Relaxed structures from a DFT study of a Si vacancy near the interface of HfO2 on Si(001)

They can include metastable forms and reference structures, such as a clean host or a free molecule. Learned potentials proposed many of the starting structures, and made any amorphous part.

A periodic cell (H4Hf39O90Si103, charge -4), relaxed in r2SCAN:
236
Lattice="10.8885 0 0 0 10.8885 0 -0.3885 -0.5417 31.6355" pbc="T T T"
O 1.318 9.337 0.165
O 1.166 4.137 0.295
Si 7.626 8.389 0.406
Si 0.151 10.474 0.395
Si 5.355 10.72 0.451
Si 2.395 3.077 0.556
Si 5.817 4.987 0.732
Si 10.855 5.194 0.664
Si 2.384 8.218 0.713
Si 7.423 3.184 0.758
Si 1.215 1.314 1.679
Si 9.316 9.483 1.704
Si 6.514 1.345 1.869
Si 9.281 4.04 1.937
Si 3.959 4.119 1.936
Si 6.678 6.803 1.914
Si 3.912 9.514 1.894
Si 1.12 6.751 1.988
Si 8.001 -0.013 3.118
Si 10.701 2.602 3.139
Si 2.525 0.021 3.183
Si 5.256 8.128 3.238
Si 10.603 8.155 3.212
Si 5.192 2.668 3.296
Si 2.568 5.447 3.282
Si 8.031 5.482 3.309
Si 1.165 4.013 4.53
Si 1.132 9.526 4.533
Si 6.643 9.523 4.532
Si 3.845 1.321 4.638
Si 9.337 1.308 4.553
Si 6.607 4.071 4.588
Si 3.887 6.809 4.64
Si 9.357 6.813 4.675
Si 5.259 -0.035 5.912
Si 10.67 -0.029 5.928
Si 2.489 2.696 5.947
Si 7.982 2.687 5.906
Si 10.731 5.401 5.924
Si 2.495 8.171 5.923
Si 7.958 8.176 5.945
Si 5.24 5.426 5.957
Si 1.12 1.348 7.293
Si 6.601 1.34 7.286
Si 3.854 4.064 7.3
Si 9.333 4.062 7.267
Si 1.169 6.779 7.304
Si 6.597 6.815 7.296
Si 3.875 9.516 7.275
Si 9.311 9.52 7.316
Si 2.512 -0.012 8.611
Si 5.226 2.694 8.637
Si 10.67 2.713 8.645
Si 7.979 5.444 8.6
Si 5.212 8.15 8.642
Si 10.668 8.133 8.644
Si 7.949 -0.011 8.666
Si 2.519 5.42 8.673
Si 6.61 4.093 9.947
Si 3.854 1.322 10.005
Si 9.32 1.358 10.013
Si 1.149 4.045 10.038
Si 3.894 6.774 10.025
Si 9.327 6.757 10.021
Si 1.177 9.497 9.97
Si 6.572 9.498 10.021
Si 10.717 -0.012 11.316
Si 7.944 2.763 11.317
Si 2.522 8.147 11.341
Si 5.192 -0.027 11.382
Si 2.507 2.676 11.393
Si 5.262 5.401 11.365
Si 10.689 5.417 11.409
Si 7.91 8.089 11.353
Si 6.494 1.489 12.634
Si 9.295 9.517 12.582
Si 3.882 4.061 12.722
Si 1.209 6.786 12.739
Si 1.135 1.318 12.777
Si 9.279 4.077 12.76
Si 6.568 6.747 12.804
Si 3.825 9.486 12.765
Si 7.923 0.092 13.785
Si 10.634 8.159 13.955
Si -0.171 2.775 14.116
Si 2.581 5.388 14.133
Si 2.52 -0.02 14.173
Si 5.154 2.713 14.179
Si 7.928 5.384 14.204
Si 5.153 8.091 14.151
Si 6.607 9.65 15.124
Si 9.216 1.349 15.267
Si 9.443 6.746 15.416
Si 1.097 9.414 15.413
Si 1.391 3.897 15.498
Si 3.752 1.411 15.594
Si 6.515 4.058 15.631
Si 3.909 6.688 15.69
Si 8.096 8.415 16.396
Si 10.326 -0.247 16.532
Si 0.371 5.729 16.648
Si 1.936 7.574 16.638
Si 5.429 0.087 16.713
Si 7.639 2.321 16.743
O 9.161 9.542 17.172
O 6.562 1.167 17.288
Si 5.185 5.24 17.284
O 6.919 7.845 17.31
H 8.352 2.84 17.939
O 10.604 0.445 18.006
O 4.215 4.189 18.009
O 4.935 10.01 17.966
H 2.067 7.991 18.057
O -0.038 5.372 18.178
O 2.546 2.209 18.541
O 5.982 5.918 18.585
Hf 6.032 8.068 19.094
Hf 9.263 10.265 19.312
Hf 1.07 1.406 19.407
O 7.797 8.979 19.433
O 3.946 7.934 19.584
O 1.681 10.27 19.55
Hf 3.69 10.048 19.712
O 10.605 2.836 19.81
Hf 3.867 3.209 19.752
O 8.085 0.917 19.877
Hf 10.153 4.85 19.946
O 8.634 6.181 19.874
O 5.977 3.039 20.034
O 4.293 1.087 20.14
O 10.192 8.739 20.239
Hf 6.852 5.008 20.44
O 2.503 4.527 20.475
O 8.521 3.788 20.608
O 5.542 9.777 20.609
O 10.452 0.342 20.826
Hf 6.25 1.066 20.768
O 6.588 7.221 20.847
O 4.866 5.191 21.046
Hf 3.376 6.637 21.121
O 1.946 1.861 21.198
Hf 8.505 7.858 21.187
Hf 9.27 2.033 21.358
O 0.395 5.242 21.535
Hf 0.872 9.58 21.461
O 1.526 7.638 21.577
O 2.941 10.082 21.663
O 7.723 9.844 21.897
O 7.375 2.008 22.193
O 3.978 2.961 22.201
Hf 1.751 3.745 22.247
O 4.415 7.733 22.32
O 9.168 6.276 22.436
O 6.921 4.907 22.503
Hf 3.292 0.958 22.621
O -0.203 2.821 22.604
O 5.334 0.529 22.653
Hf 5.791 9.096 22.678
O 10.145 8.645 22.768
O 3.055 5.475 22.92
Hf 0.196 6.717 22.975
Hf 5.001 4.504 23.138
O 7.468 7.94 23.313
O 0.952 -0.38 23.361
O 9.206 0.789 23.464
O 2.095 2.187 23.728
Hf 8.679 9.746 23.715
Hf 7.844 5.984 24.006
Hf 0.25 1.457 24.086
Hf 6.851 1.479 24.078
O 0.901 5.02 24.074
O 1.649 7.714 24.346
O 3.328 -0.259 24.448
O 5.934 3.203 24.392
O 6.73 10.348 24.402
O 5.733 5.965 24.509
O 5.028 8.573 24.732
O 9.968 6.637 24.849
Hf 2.643 5.992 24.926
O 3.657 4.23 25.05
O 8.567 4.391 25.233
Hf 1.689 9.592 25.203
O 0.267 2.842 25.55
O 5.207 1.294 25.617
O 8.884 9.592 25.721
O 0.787 0.404 25.833
O 8.012 1.498 25.812
Hf 10.546 4.791 25.758
Hf 4.802 10.249 25.839
O 7.68 6.986 25.879
Hf 5.705 7.236 26.069
Hf 4.429 2.985 26.311
O 1.443 5.641 26.549
O 3.69 6.822 26.485
Hf 9.438 7.753 26.563
O 0.372 8.703 26.731
O 3.092 9.478 26.77
Hf 7.836 3.27 26.875
O 5.958 4.147 26.906
O 6.261 9.19 27.048
Hf 8.027 -0.15 27.316
O 2.569 2.676 27.329
Hf 0.517 1.813 27.357
O 9.809 3.366 27.383
O 9.939 5.978 27.525
O 4.528 0.316 27.946
O 9.852 0.477 27.864
O 7.148 1.693 28.072
Hf 2.36 6.654 28.1
O 6.129 6.712 28.112
O 8.928 8.873 28.225
O 1.467 0.206 28.571
O 3.709 5.282 28.674
Hf -0.041 9.701 28.672
O 4.768 2.943 28.838
O 7.849 4.324 28.755
Hf 3.153 9.918 28.767
Hf 5.877 4.871 28.89
Hf 10.15 4.617 29.025
O 1.673 8.44 28.991
O 0.588 2.965 29.093
Hf 2.568 3.599 29.142
O 6.966 -0.468 29.203
O 1.247 5.353 29.194
Hf 6.386 8.462 29.161
Hf 5.658 1.149 29.288
O 4.412 8.445 29.264
O 7.485 7.364 30.515
O 10.22 10.223 30.506
O 4.45 -0.019 30.667
O 2.777 2.442 30.763
O 5.379 4.894 30.811
H 7.253 2.299 30.916
O 9.788 5.122 30.912
H 2.65 6.99 31.198
O 6.085 9.029 31.619

A periodic cell (H4Hf39O90Si103, charge -3, net moment 1 μB), relaxed in r2SCAN:
236
Lattice="10.8885 0 0 0 10.8885 0 -0.3885 -0.5417 31.6355" pbc="T T T"
O 6.57 9.644 0.082
O 1.38 9.371 0.152
O 1.201 4.158 0.309
Si 7.673 8.419 0.413
Si 0.186 10.478 0.38
Si 5.473 10.804 0.528
Si 2.416 3.08 0.555
Si 5.861 4.982 0.72
Si -0.009 5.21 0.65
Si 2.448 8.252 0.69
Si 7.485 3.196 0.771
Si 1.24 1.323 1.679
Si 9.373 9.489 1.718
Si 4.002 4.115 1.928
Si 6.712 6.814 1.899
Si 3.97 9.551 1.883
Si 6.611 1.39 1.956
Si 9.325 4.061 1.953
Si 1.172 6.776 1.957
Si 2.563 0.032 3.183
Si 8.073 -0.006 3.162
Si 10.741 2.62 3.156
Si 5.298 8.148 3.234
Si 10.665 8.165 3.218
Si 5.237 2.699 3.33
Si 2.607 5.459 3.268
Si 8.059 5.498 3.315
Si 1.205 4.037 4.533
Si 1.177 9.544 4.542
Si 6.683 9.533 4.542
Si 3.878 1.338 4.64
Si 9.389 1.328 4.581
Si 6.64 4.102 4.612
Si 3.924 6.828 4.63
Si 9.395 6.828 4.668
Si 5.295 -0.025 5.928
Si 8.011 2.708 5.931
Si 10.763 5.414 5.937
Si 2.529 8.183 5.938
Si 10.72 -0.018 5.956
Si 2.525 2.714 5.962
Si 5.272 5.449 5.981
Si 7.995 8.188 5.963
Si 1.168 1.359 7.315
Si 6.633 1.351 7.304
Si 3.89 4.075 7.319
Si 9.369 4.075 7.287
Si 1.199 6.791 7.32
Si 6.634 6.829 7.316
Si 3.911 9.524 7.291
Si 9.35 9.528 7.334
Si 2.548 -0.002 8.641
Si 8.007 5.451 8.632
Si 7.978 -0.006 8.692
Si 5.256 2.705 8.667
Si 10.702 2.721 8.671
Si 2.544 5.429 8.699
Si 10.701 8.145 8.675
Si 5.246 8.161 8.67
Si 3.876 1.341 10.035
Si 9.34 1.374 10.032
Si 6.631 4.108 9.976
Si 3.916 6.789 10.047
Si 9.346 6.775 10.047
Si 1.199 9.518 9.996
Si 6.588 9.518 10.049
Si 1.166 4.062 10.063
Si 10.736 0.006 11.345
Si 7.969 2.774 11.344
Si 5.209 -0.015 11.416
Si 2.524 2.689 11.424
Si 5.278 5.413 11.394
Si 10.704 5.429 11.437
Si 7.923 8.104 11.383
Si 2.536 8.155 11.369
Si 9.323 9.52 12.603
Si 6.526 1.491 12.661
Si 1.155 1.329 12.807
Si 3.906 4.065 12.752
Si 9.307 4.078 12.789
Si 1.234 6.783 12.762
Si 6.586 6.752 12.83
Si 3.844 9.486 12.793
Si 7.947 0.091 13.805
Si 10.655 8.158 13.974
Si -0.152 2.784 14.148
Si 2.539 -0.013 14.197
Si 5.173 2.709 14.201
Si 2.595 5.391 14.158
Si 7.946 5.384 14.225
Si 5.168 8.091 14.174
Si 6.609 9.663 15.137
Si 9.225 1.358 15.284
Si 9.445 6.76 15.432
Si 1.111 9.419 15.427
Si 1.4 3.913 15.535
Si 3.754 1.428 15.619
Si 6.527 4.061 15.646
Si 3.917 6.694 15.708
Si 8.087 8.419 16.4
Si 10.328 -0.249 16.535
Si 5.424 0.096 16.72
Si 0.367 5.745 16.653
Si 1.941 7.58 16.653
Si 7.646 2.322 16.764
O 9.162 9.54 17.167
O 6.565 1.167 17.296
Si 5.179 5.237 17.288
O 6.906 7.842 17.302
O 10.596 0.446 18.003
H 8.359 2.841 17.957
O 4.207 4.181 17.999
O 4.926 10.009 17.961
H 2.067 8.001 18.069
O -0.045 5.382 18.179
O 2.542 2.194 18.526
O 5.973 5.917 18.583
Hf 6.018 8.066 19.091
Hf 9.256 10.256 19.303
Hf 1.062 1.402 19.396
O 7.786 8.973 19.423
O 1.663 10.259 19.534
O 3.929 7.919 19.571
Hf 3.857 3.197 19.746
Hf 3.669 10.033 19.701
O 10.595 2.832 19.794
O 8.075 0.906 19.856
Hf 10.136 4.846 19.936
O 8.612 6.177 19.861
O 5.964 3.023 20.014
O 4.275 1.072 20.14
O 10.181 8.724 20.224
Hf 6.836 4.997 20.425
O 2.488 4.514 20.463
O 8.505 3.78 20.586
O 5.524 9.759 20.591
Hf 6.239 1.046 20.747
O 10.44 0.331 20.816
O 6.569 7.228 20.851
O 4.85 5.172 21.027
Hf 3.352 6.609 21.099
O 1.935 1.853 21.183
Hf 8.494 7.847 21.173
Hf 9.256 2.025 21.334
Hf 0.855 9.562 21.442
O 0.378 5.229 21.523
O 1.506 7.621 21.566
O 2.922 10.069 21.65
O 7.697 9.836 21.89
O 7.363 1.998 22.16
O 3.969 2.944 22.189
Hf 1.731 3.729 22.233
O 4.386 7.709 22.299
O 9.147 6.262 22.421
O 6.905 4.91 22.48
O 5.328 0.514 22.636
Hf 3.286 0.95 22.599
O -0.222 2.805 22.589
Hf 5.768 9.059 22.649
O 10.117 8.63 22.752
O 3.041 5.446 22.909
Hf 0.174 6.701 22.962
Hf 4.997 4.481 23.127
O 7.449 7.932 23.314
O 0.92 10.478 23.348
O 9.176 0.777 23.455
O 2.074 2.164 23.707
Hf 8.654 9.731 23.7
Hf 6.84 1.475 24.042
Hf 7.816 5.975 23.99
Hf 0.229 1.436 24.065
O 0.876 4.997 24.053
O 1.628 7.68 24.337
O 3.306 -0.277 24.419
O 5.988 3.214 24.357
O 6.689 10.341 24.419
O 5.696 5.955 24.49
O 5.001 8.546 24.701
O 9.937 6.622 24.833
Hf 2.624 5.948 24.903
O 3.643 4.186 25.052
O 8.542 4.379 25.199
Hf 1.664 9.571 25.158
O 0.231 2.816 25.53
O 5.163 1.315 25.577
Hf 10.51 4.763 25.73
O 8.858 9.572 25.705
O 0.769 0.381 25.817
O 7.991 1.487 25.79
Hf 4.817 10.248 25.772
O 7.639 6.954 25.884
Hf 5.661 7.219 26.054
Hf 4.372 2.955 26.355
O 1.408 5.578 26.519
O 3.65 6.779 26.48
Hf 9.403 7.731 26.541
O 0.343 8.681 26.716
O 3.097 9.417 26.702
Hf 7.783 3.271 26.829
O 5.911 4.158 26.882
O 6.23 9.183 27.023
Hf 7.997 -0.138 27.276
Hf 0.474 1.792 27.336
O 2.502 2.659 27.329
O 9.759 3.342 27.356
O 9.916 5.957 27.505
O 4.48 0.323 27.913
O 9.824 0.446 27.852
O 7.125 1.713 28.041
Hf 2.27 6.591 28.06
O 6.048 6.728 28.121
O 8.891 8.843 28.214
O 1.437 0.172 28.545
Hf -0.081 9.671 28.647
Hf 3.106 9.869 28.634
O 7.81 4.341 28.725
O 3.644 5.274 28.696
O 4.713 2.943 28.779
Hf 5.827 4.871 28.858
O 1.66 8.389 28.948
Hf 10.072 4.586 29.002
O 0.522 2.931 29.091
Hf 2.499 3.58 29.14
Hf 6.413 8.485 29.131
O 6.962 -0.446 29.154
O 1.179 5.314 29.184
Hf 5.623 1.148 29.251
O 4.47 8.617 29.378
O 7.494 7.403 30.52
O 10.217 10.195 30.501
O 4.64 0.182 30.814
O 2.76 2.427 30.752
O 5.393 4.858 30.798
H 7.329 2.277 30.948
O 9.772 5.097 30.911
H 2.709 7.016 31.18

A periodic cell (H4Hf39O90Si103, charge -3, net moment 1 μB), relaxed in r2SCAN:
236
Lattice="10.8885 0 0 0 10.8885 0 -0.3885 -0.5417 31.6355" pbc="T T T"
O 6.472 9.571 0.042
O 1.327 9.352 0.164
O 1.135 4.127 0.314
Si 7.628 8.398 0.41
Si 0.152 10.483 0.374
Si 5.352 10.722 0.455
Si 2.369 3.073 0.557
Si 10.837 5.204 0.648
Si 7.425 3.213 0.737
Si 5.819 5.028 0.718
Si 2.389 8.229 0.7
Si 1.2 1.318 1.685
Si 9.319 9.501 1.698
Si 6.514 1.372 1.853
Si 3.951 4.139 1.909
Si 9.267 4.06 1.939
Si 6.683 6.819 1.932
Si 3.905 9.524 1.899
Si 1.115 6.764 1.967
Si 7.995 0.009 3.112
Si 10.692 2.623 3.144
Si 2.516 0.031 3.188
Si 5.255 8.148 3.247
Si 10.609 8.173 3.207
Si 5.189 2.697 3.281
Si 2.563 5.462 3.271
Si 8.025 5.493 3.325
Si 1.159 4.037 4.527
Si 1.127 9.542 4.537
Si 6.639 9.548 4.532
Si 3.842 1.347 4.624
Si 9.323 1.331 4.552
Si 6.593 4.088 4.593
Si 3.878 6.828 4.634
Si 9.358 6.835 4.668
Si 5.255 -0.011 5.92
Si 10.664 -0.012 5.935
Si 7.968 2.71 5.921
Si 10.728 5.421 5.934
Si 2.485 8.189 5.936
Si 2.485 2.717 5.951
Si 5.231 5.442 5.969
Si 7.954 8.198 5.952
Si 1.123 1.362 7.297
Si 6.595 1.358 7.301
Si 3.85 4.077 7.313
Si 9.329 4.081 7.276
Si 1.163 6.796 7.32
Si 6.594 6.832 7.301
Si 3.872 9.534 7.282
Si 9.309 9.535 7.327
Si 2.507 0.007 8.63
Si 7.972 5.46 8.622
Si 7.942 0.002 8.687
Si 5.22 2.713 8.662
Si 10.667 2.729 8.66
Si 2.511 5.436 8.696
Si 5.21 8.168 8.658
Si 10.665 8.154 8.669
Si 3.841 1.347 10.027
Si 9.308 1.382 10.025
Si 6.598 4.119 9.968
Si 3.884 6.799 10.041
Si 9.313 6.783 10.041
Si 1.166 9.525 9.99
Si 6.555 9.524 10.04
Si 1.134 4.067 10.055
Si 10.707 0.016 11.339
Si 7.94 2.787 11.336
Si 5.179 -0.007 11.408
Si 2.494 2.699 11.418
Si 5.251 5.428 11.387
Si 10.676 5.438 11.429
Si 7.894 8.114 11.378
Si 2.507 8.166 11.364
Si 9.297 9.528 12.6
Si 6.501 1.5 12.652
Si 3.881 4.077 12.742
Si 1.129 1.337 12.801
Si 9.281 4.089 12.782
Si 1.207 6.792 12.758
Si 6.56 6.765 12.827
Si 3.817 9.495 12.789
Si 7.925 0.105 13.802
Si 10.632 8.168 13.973
Si 10.712 2.794 14.14
Si 2.515 -0.001 14.193
Si 5.152 2.724 14.191
Si 2.578 5.404 14.154
Si 7.926 5.4 14.219
Si 5.145 8.105 14.174
Si 6.584 9.683 15.135
Si 9.209 1.367 15.283
Si 9.421 6.774 15.436
Si 1.092 9.428 15.426
Si 1.376 3.925 15.523
Si 3.727 1.452 15.609
Si 6.511 4.075 15.636
Si 3.901 6.703 15.711
Si 8.064 8.44 16.4
Si 10.313 -0.238 16.539
Si 5.401 0.128 16.715
Si 0.349 5.754 16.652
Si 1.923 7.589 16.653
Si 7.632 2.341 16.757
O 9.142 9.557 17.167
O 6.546 1.195 17.291
Si 5.18 5.247 17.29
O 6.875 7.867 17.295
O 10.595 0.446 18.01
H 8.345 2.862 17.952
O 4.214 4.186 18.002
O 4.902 10.055 17.96
H 2.05 8.007 18.071
O -0.047 5.377 18.177
O 2.563 2.179 18.536
O 5.985 5.919 18.584
Hf 6.031 8.064 19.106
Hf 9.258 10.26 19.316
Hf 1.071 1.398 19.402
O 7.805 8.957 19.417
O 1.677 10.265 19.539
O 3.944 7.939 19.564
Hf 3.683 10.047 19.706
O 10.603 2.828 19.803
Hf 3.864 3.204 19.75
O 8.083 0.914 19.872
Hf 10.147 4.838 19.94
O 8.622 6.166 19.858
O 5.974 3.03 20.025
O 4.276 1.082 20.192
O 10.199 8.728 20.219
Hf 6.856 4.999 20.435
O 2.498 4.523 20.454
O 8.519 3.776 20.605
O 5.55 9.77 20.591
O 10.451 0.332 20.825
Hf 6.252 1.067 20.766
O 6.591 7.223 20.859
O 4.863 5.191 21.023
Hf 3.36 6.633 21.094
O 1.934 1.856 21.192
Hf 8.521 7.842 21.177
Hf 9.274 2.024 21.358
O 0.398 5.222 21.521
Hf 0.867 9.566 21.45
O 1.519 7.624 21.55
O 2.928 10.068 21.658
O 7.753 9.814 21.873
O 7.379 2 22.191
O 3.962 2.974 22.168
Hf 1.755 3.737 22.236
O 4.411 7.721 22.298
O 9.172 6.243 22.416
O 6.917 4.887 22.495
O 5.347 0.518 22.645
Hf 3.312 0.949 22.584
O -0.197 2.809 22.606
Hf 5.814 9.057 22.648
O 10.145 8.612 22.742
O 3.036 5.497 22.884
Hf 0.197 6.694 22.955
Hf 4.982 4.521 23.099
O 7.485 7.915 23.305
O 0.927 10.48 23.363
O 9.207 0.783 23.467
O 2.118 2.158 23.72
Hf 8.697 9.731 23.702
Hf 7.856 5.962 23.997
Hf 0.263 1.443 24.079
Hf 6.866 1.447 24.075
O 0.901 5.002 24.062
O 1.639 7.709 24.323
O 3.337 -0.277 24.431
O 5.85 3.153 24.355
O 6.757 10.317 24.36
O 5.754 5.926 24.512
O 5.046 8.542 24.708
O 9.968 6.607 24.833
O 3.637 4.247 24.947
Hf 2.628 6.003 24.904
O 8.554 4.358 25.242
Hf 1.697 9.584 25.184
O 5.264 1.229 25.604
O 0.293 2.826 25.552
Hf 10.544 4.764 25.747
O 8.895 9.569 25.711
O 0.81 0.392 25.826
O 8.013 1.475 25.817
Hf 4.81 10.208 25.817
O 7.692 6.965 25.872
Hf 4.432 2.958 26.131
Hf 5.717 7.208 26.056
O 1.447 5.623 26.536
O 3.696 6.798 26.468
Hf 9.452 7.733 26.546
O 0.386 8.688 26.721
O 3.108 9.455 26.757
Hf 7.838 3.236 26.9
O 5.903 4.026 26.939
O 6.272 9.16 27.032
Hf 8.043 -0.176 27.32
O 2.661 2.657 27.31
Hf 0.537 1.786 27.352
O 9.819 3.335 27.387
O 9.956 5.952 27.516
O 9.877 0.453 27.848
O 4.542 0.311 27.945
O 7.182 1.655 28.097
Hf 2.374 6.622 28.087
O 6.136 6.665 28.089
O 8.951 8.844 28.214
O 1.487 0.182 28.56
O 7.845 4.303 28.747
O 3.731 5.25 28.66
Hf -0.019 9.673 28.653
Hf 3.174 9.897 28.747
Hf 5.872 4.83 28.913
Hf 10.192 4.596 29.009
O 1.692 8.412 28.981
O 0.635 2.946 29.065
O 4.824 2.93 29.108
Hf 2.628 3.556 29.13
Hf 6.402 8.42 29.125
O 1.276 5.326 29.197
O 6.99 10.367 29.206
Hf 5.678 1.112 29.297
O 4.435 8.429 29.261
O 7.497 7.379 30.527
O 10.226 10.224 30.489
O 4.449 -0.041 30.672
O 2.731 2.399 30.773
O 5.402 5.033 30.836
H 7.318 2.321 30.918
O 9.785 5.116 30.89
H 2.67 7.003 31.195

A periodic cell (H4Hf39O90Si103, charge -2), relaxed in r2SCAN:
236
Lattice="10.8885 0 0 0 10.8885 0 -0.3885 -0.5417 31.6355" pbc="T T T"
O 1.267 9.323 0.157
O 1.126 4.128 0.301
Si 7.596 8.394 0.411
Si 0.122 10.483 0.382
Si 5.325 10.726 0.427
Si 2.361 3.079 0.564
Si 10.818 5.194 0.647
Si 5.785 4.986 0.717
Si 2.341 8.216 0.706
Si 7.384 3.181 0.762
Si 1.177 1.315 1.687
Si 9.278 9.499 1.703
Si 6.466 1.347 1.872
Si 9.239 4.047 1.933
Si 3.919 4.13 1.941
Si 6.629 6.806 1.91
Si 3.869 9.521 1.88
Si 1.075 6.751 1.984
Si 7.945 -0.014 3.131
Si 2.479 0.018 3.195
Si 10.652 2.609 3.152
Si 5.205 8.133 3.241
Si 10.558 8.159 3.218
Si 5.141 2.672 3.308
Si 2.514 5.448 3.294
Si 7.973 5.477 3.316
Si 1.105 4.023 4.548
Si 1.077 9.53 4.546
Si 6.583 9.525 4.548
Si 9.274 1.318 4.562
Si 6.545 4.075 4.606
Si 3.828 6.819 4.647
Si 3.786 1.33 4.654
Si 9.297 6.819 4.676
Si 5.198 -0.037 5.947
Si 7.913 2.692 5.938
Si 10.607 -0.03 5.95
Si 2.421 2.703 5.983
Si 5.174 5.425 5.986
Si 10.664 5.404 5.953
Si 2.427 8.173 5.953
Si 7.892 8.175 5.974
Si 1.052 1.343 7.327
Si 6.536 1.34 7.324
Si 3.789 4.067 7.347
Si 9.266 4.062 7.302
Si 1.101 6.779 7.34
Si 6.53 6.811 7.329
Si 3.808 9.511 7.311
Si 9.247 9.519 7.347
Si 2.441 -0.012 8.655
Si 7.874 -0.02 8.72
Si 5.152 2.69 8.692
Si 10.586 2.704 8.697
Si 2.442 5.427 8.737
Si 7.899 5.431 8.651
Si 5.14 8.141 8.694
Si 10.601 8.137 8.691
Si 6.518 4.096 10.007
Si 1.095 9.516 10.02
Si 3.767 1.325 10.063
Si 9.213 1.369 10.08
Si 1.062 4.04 10.083
Si 3.813 6.788 10.103
Si 9.239 6.766 10.054
Si 6.471 9.51 10.075
Si 10.638 0.006 11.372
Si 7.81 2.749 11.409
Si 5.167 5.382 11.444
Si 10.589 5.409 11.438
Si 7.81 8.087 11.393
Si 2.437 8.185 11.422
Si 5.095 -0.024 11.466
Si 2.425 2.676 11.457
Si 9.209 9.513 12.598
Si 1.133 6.762 12.746
Si 6.34 1.487 12.777
Si 3.808 4.019 12.825
Si 9.184 4.068 12.8
Si 1.059 1.326 12.851
Si 6.48 6.739 12.853
Si 3.745 9.512 12.897
Si 7.838 0.08 13.815
Si 10.542 8.122 13.931
Si 10.628 2.794 14.149
Si 2.488 5.39 14.161
Si 7.823 5.359 14.247
Si 5.071 8.06 14.226
Si 2.412 0.02 14.331
Si 4.926 2.646 14.417
Si 6.51 9.654 15.155
Si 9.145 1.341 15.273
Si 9.359 6.737 15.397
Si 1.006 9.348 15.384
Si 1.319 3.888 15.531
Si 6.428 4.008 15.683
Si 3.835 6.623 15.755
Si 3.42 1.3 16.144
Si 8.033 8.396 16.38
Si 10.27 10.601 16.466
Si 0.312 5.75 16.586
Si 1.875 7.567 16.648
Si 5.393 0.058 16.805
Si 7.599 2.293 16.782
O 9.106 9.523 17.146
O 6.946 7.713 17.323
O 6.545 1.129 17.352
Si 5.105 5.112 17.359
O 2.489 1.445 17.55
O 10.606 0.387 17.936
H 8.331 2.832 17.956
O 5.073 9.85 18.013
O 4.2 3.987 18.112
O -0.033 5.439 18.139
H 1.961 7.988 18.071
O 5.915 5.838 18.624
Hf 6.052 8.014 19.071
Hf 1.184 1.344 19.153
Hf 9.316 10.207 19.247
O 7.821 8.952 19.423
O 1.758 10.262 19.495
O -0.138 2.823 19.608
O 3.97 7.917 19.586
Hf 3.77 10.044 19.672
O 8.179 0.876 19.808
O 4.451 1.109 19.894
Hf 10.244 4.842 19.882
O 8.706 6.172 19.878
Hf 4.098 3.281 20.032
O 6.135 3.032 20.119
O 10.239 8.739 20.243
Hf 6.962 5.005 20.446
O 8.64 3.766 20.529
O 2.604 4.657 20.452
O 5.568 9.757 20.638
O 10.627 0.389 20.666
Hf 6.363 0.963 20.727
O 2.231 2.084 20.775
O 6.634 7.184 20.833
O 4.938 5.099 21.051
Hf 3.41 6.628 21.108
Hf 9.378 2.02 21.216
Hf 8.535 7.854 21.174
Hf 0.928 9.592 21.424
O 0.442 5.256 21.502
O 1.601 7.657 21.57
O 2.997 10.156 21.607
O 7.751 9.869 21.887
O 7.523 1.934 22.122
O 4.091 2.931 22.223
Hf 1.799 3.785 22.166
O 4.48 7.695 22.326
O 9.231 6.305 22.436
O -0.106 2.775 22.466
O 7.016 4.935 22.484
O 5.406 0.553 22.615
Hf 3.384 0.929 22.659
Hf 5.827 9.072 22.693
O 10.212 8.676 22.768
O 3.12 5.431 22.918
Hf 0.254 6.732 22.968
Hf 5.115 4.5 23.176
O 1.047 -0.358 23.301
O 7.514 7.949 23.293
O 9.288 0.756 23.467
O 2.107 2.2 23.557
Hf 8.72 9.73 23.712
Hf 0.288 1.451 24.038
Hf 6.957 1.488 24.015
O 0.943 5.017 24.041
Hf 7.919 5.995 24.01
O 6.163 3.237 24.316
O 1.718 7.695 24.34
O 3.402 -0.237 24.407
O 6.747 10.361 24.411
O 5.791 5.974 24.503
O 5.059 8.582 24.725
O 10.023 6.646 24.838
Hf 2.702 5.949 24.915
O 3.751 4.182 25.077
O 8.628 4.402 25.211
Hf 1.745 9.579 25.19
O 0.323 2.838 25.499
O 5.209 1.367 25.552
Hf -0.291 4.784 25.739
O 8.914 9.587 25.712
O 0.85 0.411 25.781
O 8.063 1.483 25.79
Hf 4.893 10.29 25.81
O 7.724 7.003 25.869
Hf 5.742 7.248 26.064
Hf 4.42 2.951 26.426
O 1.494 5.61 26.534
O 3.729 6.813 26.47
Hf 9.49 7.752 26.556
O 0.421 8.72 26.696
O 3.154 9.496 26.72
Hf 7.857 3.264 26.819
O 5.987 4.136 26.897
O 6.301 9.197 27.035
Hf 8.074 -0.154 27.302
Hf 0.539 1.809 27.326
O 9.841 3.359 27.335
O 2.557 2.669 27.352
O 9.985 5.975 27.506
O 9.897 0.468 27.84
O 4.576 0.338 27.898
O 7.179 1.69 28.043
Hf 2.393 6.637 28.085
O 6.163 6.708 28.101
O 8.978 8.87 28.217
O 1.504 0.206 28.544
O 7.887 4.316 28.723
O 3.731 5.262 28.656
Hf -0.002 9.702 28.674
Hf 3.191 9.924 28.716
O 4.78 2.93 28.806
Hf 5.912 4.866 28.87
Hf 10.145 4.603 29
O 1.713 8.443 28.961
O 0.58 2.957 29.082
Hf 6.41 8.46 29.148
O 6.997 -0.472 29.195
Hf 2.55 3.604 29.163
O 1.264 5.348 29.189
O 4.441 8.45 29.233
Hf 5.702 1.144 29.27
O 7.475 7.365 30.527
O 10.225 10.255 30.49
O 4.453 -0.015 30.632
O 2.763 2.451 30.782
O 5.382 4.869 30.791
H 7.218 2.291 30.92
O 9.774 5.119 30.887
H 2.614 6.981 31.2
O 6.061 9.034 31.624
